Relaxed structures from a DFT study of CHCHC adsorbed on Rh(111) precovered with 4.0 CH3C per nm²

They can include metastable forms and reference structures, such as a clean host or a free molecule. Learned potentials proposed many of the starting structures, and made any amorphous part.

A slab (C11H14Rh64), relaxed in rev-vdW-DF2 with the first 32 atoms held:
89
Lattice="10.7803 0 0 -5.3901 9.336 0 0 0 22.5" pbc="T T F"
Rh 0 1.556 6
Rh 2.695 1.556 6
Rh 5.39 1.556 6
Rh 8.085 1.556 6
Rh -1.347 3.89 6
Rh 1.347 3.89 6
Rh 4.043 3.89 6
Rh 6.738 3.89 6
Rh -2.695 6.224 6
Rh 0 6.224 6
Rh 2.695 6.224 6
Rh 5.39 6.224 6
Rh -4.043 8.558 6
Rh -1.348 8.558 6
Rh 1.348 8.558 6
Rh 4.043 8.558 6
Rh 1.347 0.778 8.2
Rh 4.043 0.778 8.2
Rh 6.738 0.778 8.2
Rh 9.433 0.778 8.2
Rh 0 3.112 8.2
Rh 2.695 3.112 8.2
Rh 5.39 3.112 8.2
Rh 8.085 3.112 8.2
Rh -1.347 5.446 8.2
Rh 1.347 5.446 8.2
Rh 4.043 5.446 8.2
Rh 6.738 5.446 8.2
Rh -2.695 7.78 8.2
Rh 0 7.78 8.2
Rh 2.695 7.78 8.2
Rh 5.39 7.78 8.2
Rh 5.398 0.013 10.34
Rh -2.693 9.333 10.348
Rh -1.34 2.343 10.353
Rh 1.345 2.33 10.396
Rh 4.038 2.342 10.382
Rh 6.728 2.344 10.351
Rh -2.691 4.668 10.379
Rh -0.01 4.677 10.354
Rh 2.698 4.661 10.377
Rh 5.378 4.666 10.369
Rh -1.369 6.997 10.385
Rh 1.349 7.005 10.354
Rh 4.036 6.997 10.352
Rh 6.733 6.992 10.379
Rh -5.382 9.331 10.374
Rh 2.675 9.334 10.364
Rh -0.091 1.532 12.533
Rh 1.3 8.544 12.524
Rh 5.42 1.553 12.624
Rh 8.104 1.574 12.619
Rh -1.352 3.906 12.617
Rh 3.987 3.881 12.641
Rh 6.724 3.933 12.611
Rh 0.003 6.245 12.629
Rh 2.659 6.253 12.599
Rh -4.111 8.58 12.616
Rh -1.286 8.561 12.557
Rh 4.004 8.607 12.618
Rh 2.686 1.582 12.737
Rh 1.331 3.891 12.734
Rh -2.732 6.234 12.665
Rh 5.356 6.212 12.656
C 6.751 2.365 13.831
C 3.953 7.041 13.829
C -2.593 9.262 13.811
C -0.085 4.725 13.895
C 2.719 3.149 13.973
C -3.514 7.071 14.304
C -3.335 8.426 14.707
H 6.683 6.437 14.989
C 6.779 2.379 15.324
C 3.896 7.076 15.322
C -0.233 4.803 15.376
C 2.801 3.139 15.458
H -1.156 5.348 15.635
H -3.832 8.834 15.599
H 6.673 1.355 15.723
H 7.733 2.797 15.687
H 5.958 2.999 15.722
H 4.036 6.066 15.743
H 2.919 7.463 15.655
H 4.682 7.734 15.731
H 3.705 2.602 15.789
H -0.284 3.793 15.817
H 0.621 5.337 15.828
H 1.925 2.625 15.889
H 2.83 4.163 15.865

A slab (C11H14Rh64), relaxed in rev-vdW-DF2 with the first 32 atoms held:
89
Lattice="10.7803 0 0 -5.3901 9.336 0 0 0 22.5" pbc="T T F"
Rh 0 1.556 6
Rh 2.695 1.556 6
Rh 5.39 1.556 6
Rh 8.085 1.556 6
Rh -1.347 3.89 6
Rh 1.347 3.89 6
Rh 4.043 3.89 6
Rh 6.738 3.89 6
Rh -2.695 6.224 6
Rh 0 6.224 6
Rh 2.695 6.224 6
Rh 5.39 6.224 6
Rh -4.043 8.558 6
Rh -1.348 8.558 6
Rh 1.348 8.558 6
Rh 4.043 8.558 6
Rh 1.347 0.778 8.2
Rh 4.043 0.778 8.2
Rh 6.738 0.778 8.2
Rh 9.433 0.778 8.2
Rh 0 3.112 8.2
Rh 2.695 3.112 8.2
Rh 5.39 3.112 8.2
Rh 8.085 3.112 8.2
Rh -1.347 5.446 8.2
Rh 1.347 5.446 8.2
Rh 4.043 5.446 8.2
Rh 6.738 5.446 8.2
Rh -2.695 7.78 8.2
Rh 0 7.78 8.2
Rh 2.695 7.78 8.2
Rh 5.39 7.78 8.2
Rh 2.68 0.007 10.348
Rh 4.031 2.319 10.34
Rh 0.004 0.001 10.359
Rh 8.095 0.005 10.35
Rh -1.342 2.345 10.374
Rh 1.341 2.334 10.39
Rh 6.739 2.334 10.351
Rh 0.003 4.666 10.394
Rh 2.692 4.67 10.352
Rh 5.381 4.688 10.385
Rh 8.075 4.678 10.352
Rh -4.036 6.995 10.375
Rh -1.348 6.993 10.377
Rh 1.342 6.998 10.385
Rh 4.051 7.004 10.372
Rh -0.013 9.333 10.362
Rh 8.02 1.517 12.525
Rh 5.4 1.623 12.532
Rh 4.026 8.63 12.541
Rh 2.708 1.526 12.626
Rh 4.061 3.836 12.551
Rh 6.716 3.869 12.621
Rh -2.748 6.206 12.618
Rh -0.026 6.311 12.639
Rh 2.667 6.303 12.639
Rh -4.086 8.552 12.605
Rh 1.301 8.613 12.629
Rh -0.066 1.589 12.65
Rh -1.361 3.908 12.722
Rh 1.311 3.885 12.729
Rh 5.355 6.259 12.653
Rh -1.374 8.555 12.708
C 2.805 4.613 13.81
C 2.593 0.005 13.88
C 7.979 4.699 13.892
C 0.033 7.822 13.928
C -0.035 3.07 13.964
C 4.184 6.549 14.265
C 3.154 5.668 14.711
H 4.375 7.426 14.906
C 2.456 0.017 15.364
C 7.826 4.775 15.372
C 0.125 7.821 15.414
C 0.003 3.007 15.451
H 6.898 5.313 15.629
H 2.566 5.877 15.614
H 1.471 0.417 15.656
H 1.087 7.398 15.745
H 3.239 0.642 15.828
H -0.829 2.397 15.844
H 0.955 2.569 15.793
H 7.774 3.764 15.813
H -2.101 5.307 15.829
H -2.852 8.331 15.771
H 0.057 8.849 15.807
H -0.075 4.021 15.881
H -0.687 7.223 15.863

A slab (C11H14Rh64), relaxed in rev-vdW-DF2 with the first 32 atoms held:
89
Lattice="10.7803 0 0 -5.3901 9.336 0 0 0 22.5" pbc="T T F"
Rh 0 1.556 6
Rh 2.695 1.556 6
Rh 5.39 1.556 6
Rh 8.085 1.556 6
Rh -1.347 3.89 6
Rh 1.347 3.89 6
Rh 4.043 3.89 6
Rh 6.738 3.89 6
Rh -2.695 6.224 6
Rh 0 6.224 6
Rh 2.695 6.224 6
Rh 5.39 6.224 6
Rh -4.043 8.558 6
Rh -1.348 8.558 6
Rh 1.348 8.558 6
Rh 4.043 8.558 6
Rh 1.347 0.778 8.2
Rh 4.043 0.778 8.2
Rh 6.738 0.778 8.2
Rh 9.433 0.778 8.2
Rh 0 3.112 8.2
Rh 2.695 3.112 8.2
Rh 5.39 3.112 8.2
Rh 8.085 3.112 8.2
Rh -1.347 5.446 8.2
Rh 1.347 5.446 8.2
Rh 4.043 5.446 8.2
Rh 6.738 5.446 8.2
Rh -2.695 7.78 8.2
Rh 0 7.78 8.2
Rh 2.695 7.78 8.2
Rh 5.39 7.78 8.2
Rh 8.087 0.007 10.345
Rh 1.339 6.995 10.35
Rh 2.688 0.009 10.353
Rh 5.392 0.026 10.36
Rh 10.777 -0.001 10.379
Rh -1.336 2.336 10.381
Rh 1.352 2.332 10.388
Rh 4.041 2.333 10.357
Rh 6.741 2.335 10.354
Rh -0.005 4.679 10.387
Rh 2.693 4.672 10.354
Rh 5.387 4.688 10.374
Rh 8.073 4.671 10.375
Rh -1.369 6.99 10.385
Rh 4.039 6.995 10.357
Rh 6.731 7.001 10.373
Rh 5.397 1.626 12.526
Rh 5.346 6.245 12.524
Rh 0.003 6.296 12.544
Rh 8.055 1.549 12.622
Rh -0.002 1.611 12.627
Rh 2.741 1.566 12.631
Rh 4.055 3.88 12.628
Rh 6.742 3.878 12.609
Rh 2.679 6.217 12.61
Rh -1.275 8.528 12.571
Rh 1.331 8.536 12.613
Rh -4.135 8.566 12.639
Rh 4.025 8.552 12.598
Rh -1.332 3.897 12.734
Rh 1.341 3.893 12.716
Rh -2.704 6.243 12.821
C 2.849 0.014 13.787
C 2.68 9.325 13.833
C 8.019 4.571 13.949
C 2.771 4.718 13.883
C 0.022 3.057 13.97
C -3.631 7.267 14.312
C -3.351 8.61 14.705
H 6.436 6.728 14.955
C 2.666 9.293 15.325
C 0.078 2.905 15.448
C 7.864 4.422 15.423
C 2.898 4.821 15.365
H -3.866 9.088 15.549
H 3.796 5.406 15.629
H 9.004 0.352 15.73
H 7.222 0.562 15.72
H 1.002 2.376 15.74
H 7.915 3.358 15.705
H 2.544 8.258 15.686
H -0.783 2.327 15.819
H 2.994 3.821 15.822
H 6.885 4.804 15.759
H 2.018 5.324 15.799
H 0.072 3.887 15.951
H -2.127 4.971 15.964

A slab (C11H14Rh64), relaxed in rev-vdW-DF2 with the first 32 atoms held:
89
Lattice="10.7803 0 0 -5.3901 9.336 0 0 0 22.5" pbc="T T F"
Rh 0 1.556 6
Rh 2.695 1.556 6
Rh 5.39 1.556 6
Rh 8.085 1.556 6
Rh -1.347 3.89 6
Rh 1.347 3.89 6
Rh 4.043 3.89 6
Rh 6.738 3.89 6
Rh -2.695 6.224 6
Rh 0 6.224 6
Rh 2.695 6.224 6
Rh 5.39 6.224 6
Rh -4.043 8.558 6
Rh -1.348 8.558 6
Rh 1.348 8.558 6
Rh 4.043 8.558 6
Rh 1.347 0.778 8.2
Rh 4.043 0.778 8.2
Rh 6.738 0.778 8.2
Rh 9.433 0.778 8.2
Rh 0 3.112 8.2
Rh 2.695 3.112 8.2
Rh 5.39 3.112 8.2
Rh 8.085 3.112 8.2
Rh -1.347 5.446 8.2
Rh 1.347 5.446 8.2
Rh 4.043 5.446 8.2
Rh 6.738 5.446 8.2
Rh -2.695 7.78 8.2
Rh 0 7.78 8.2
Rh 2.695 7.78 8.2
Rh 5.39 7.78 8.2
Rh 5.393 0.001 10.338
Rh 8.07 0.003 10.35
Rh 4.037 6.997 10.346
Rh 2.699 0.012 10.352
Rh -1.342 2.343 10.359
Rh 1.344 2.33 10.376
Rh 4.037 2.328 10.384
Rh 6.733 2.344 10.377
Rh -2.689 4.694 10.367
Rh -0.001 4.678 10.356
Rh 2.691 4.677 10.358
Rh 5.374 4.667 10.381
Rh -1.357 7.007 10.403
Rh 1.347 6.999 10.367
Rh 6.737 6.995 10.376
Rh 5.393 9.328 10.374
Rh -0.047 1.55 12.522
Rh 8.136 1.567 12.539
Rh 4.026 3.841 12.646
Rh -1.406 3.879 12.62
Rh 1.365 3.876 12.633
Rh 6.72 3.892 12.641
Rh -0.002 6.219 12.611
Rh 2.67 6.209 12.586
Rh -4.134 8.554 12.584
Rh -1.303 8.571 12.631
Rh 1.346 8.563 12.6
Rh 3.986 8.599 12.616
Rh 2.633 1.582 12.684
Rh 5.421 1.579 12.721
Rh -2.729 6.237 12.666
Rh 5.355 6.226 12.672
C -0.03 4.657 13.822
C 3.95 7.028 13.831
C -2.729 9.317 13.798
C 5.391 3.181 13.93
C 0.098 9.301 13.902
C -3.519 7.073 14.31
C -3.426 8.441 14.7
H 6.71 6.416 15.002
C -0.047 4.673 15.315
C 3.847 7.051 15.321
C 5.395 3.287 15.415
C 0.121 9.17 15.384
H 2.92 7.563 15.629
H -3.971 8.829 15.572
H -0.09 3.645 15.713
H 5.422 4.345 15.728
H -0.929 5.227 15.68
H 0.864 5.159 15.704
H 3.823 6.025 15.726
H 0.083 8.106 15.674
H 4.642 0.343 15.835
H 6.432 0.28 15.798
H 4.489 2.826 15.844
H 6.282 2.787 15.84
H 4.699 7.589 15.772

A slab (C11H14Rh64), relaxed in rev-vdW-DF2 with the first 32 atoms held:
89
Lattice="10.7803 0 0 -5.3901 9.336 0 0 0 22.5" pbc="T T F"
Rh 0 1.556 6
Rh 2.695 1.556 6
Rh 5.39 1.556 6
Rh 8.085 1.556 6
Rh -1.347 3.89 6
Rh 1.347 3.89 6
Rh 4.043 3.89 6
Rh 6.738 3.89 6
Rh -2.695 6.224 6
Rh 0 6.224 6
Rh 2.695 6.224 6
Rh 5.39 6.224 6
Rh -4.043 8.558 6
Rh -1.348 8.558 6
Rh 1.348 8.558 6
Rh 4.043 8.558 6
Rh 1.347 0.778 8.2
Rh 4.043 0.778 8.2
Rh 6.738 0.778 8.2
Rh 9.433 0.778 8.2
Rh 0 3.112 8.2
Rh 2.695 3.112 8.2
Rh 5.39 3.112 8.2
Rh 8.085 3.112 8.2
Rh -1.347 5.446 8.2
Rh 1.347 5.446 8.2
Rh 4.043 5.446 8.2
Rh 6.738 5.446 8.2
Rh -2.695 7.78 8.2
Rh 0 7.78 8.2
Rh 2.695 7.78 8.2
Rh 5.39 7.78 8.2
Rh 2.688 0.015 10.343
Rh 8.1 0.007 10.347
Rh 5.396 0 10.351
Rh 10.774 0.007 10.385
Rh -1.345 2.344 10.353
Rh 1.358 2.334 10.382
Rh 4.037 2.327 10.387
Rh 6.733 2.347 10.365
Rh -2.688 4.664 10.367
Rh 0.009 4.658 10.372
Rh 2.679 4.67 10.351
Rh 5.384 4.668 10.377
Rh -4.036 6.995 10.368
Rh -1.353 6.998 10.383
Rh 1.334 6.997 10.373
Rh 4.042 6.997 10.357
Rh 5.351 6.265 12.539
Rh 3.958 8.533 12.521
Rh 8.057 1.545 12.622
Rh -0.027 1.594 12.605
Rh 5.402 1.614 12.634
Rh 1.338 3.899 12.608
Rh 6.685 3.928 12.636
Rh -1.373 3.98 12.622
Rh 2.702 6.229 12.639
Rh -4.161 8.562 12.611
Rh -1.295 8.556 12.616
Rh 1.347 8.584 12.641
Rh 2.656 1.528 12.656
Rh 4.026 3.886 12.718
Rh -2.755 6.227 12.681
Rh -0.032 6.252 12.657
C 9.401 2.378 13.809
C -2.66 9.286 13.819
C 5.429 3.117 13.927
C 2.617 4.702 13.889
C 0.043 7.789 13.908
C -3.635 7.107 14.272
C -3.446 8.46 14.696
H 6.467 6.505 14.902
C -1.342 2.385 15.303
C 5.5 3.018 15.411
C 2.479 4.72 15.373
C 0.044 7.832 15.395
H -4 8.877 15.548
H 9.33 1.361 15.697
H 6.385 2.435 15.716
H -0.383 2.8 15.66
H 8.626 3.01 15.711
H 1.521 5.181 15.663
H -0.034 8.874 15.747
H 4.603 2.513 15.807
H 2.501 3.692 15.774
H 3.299 5.294 15.839
H -0.813 7.263 15.797
H 0.975 7.4 15.797
H 5.567 4.018 15.874
